Relaxed structures from a DFT study of a free-standing 0.78 nm thick (001) film of MoSi2 (I4/mmm); 6 atomic layers, both faces Si-terminated and cut 1.29 Å above the next Mo layer, with 9.7 Cl atoms/nm² adsorbed in an ordered layer on the top face

They can include metastable forms, forms that only their symmetry keeps from distorting, and reference structures, such as a clean host or a free molecule. Many lattices were held, and may come from another functional.

A film (1 Cl, 2 Mo and 4 Si atoms), relaxed in PBEsol:
7
Lattice="3.2033 0 0 0 3.2033 0 0 0 21.5" pbc="T T F"
Si 1.61 1.605 7.514
Mo 0.006 0.003 8.753
Si 1.607 1.604 10.02
Si 0.004 0.003 11.278
Mo 1.604 1.602 12.618
Si 0.001 0 13.805
Cl 1.607 1.639 15.333

A film (1 Cl, 2 Mo and 4 Si atoms), relaxed in PBEsol:
7
Lattice="3.2033 0 0 0 3.2033 0 0 0 21.5" pbc="T T F"
Si 1.683 1.684 7.548
Mo 0.081 0.082 8.747
Si 1.683 1.684 10.042
Si 0.081 0.082 11.313
Mo 1.683 1.684 12.594
Si 0.081 0.082 13.904
Cl 0.081 0.082 15.949

A film (1 Cl, 2 Mo and 4 Si atoms), relaxed in r2SCAN:
7
Lattice="3.2033 0 0 0 3.2033 0 0 0 21.5" pbc="T T F"
Si 1.683 1.684 7.542
Mo 0.081 0.082 8.756
Si 1.683 1.684 10.044
Si 0.081 0.082 11.32
Mo 1.683 1.684 12.599
Si 0.081 0.082 13.898
Cl 0.081 0.082 15.939
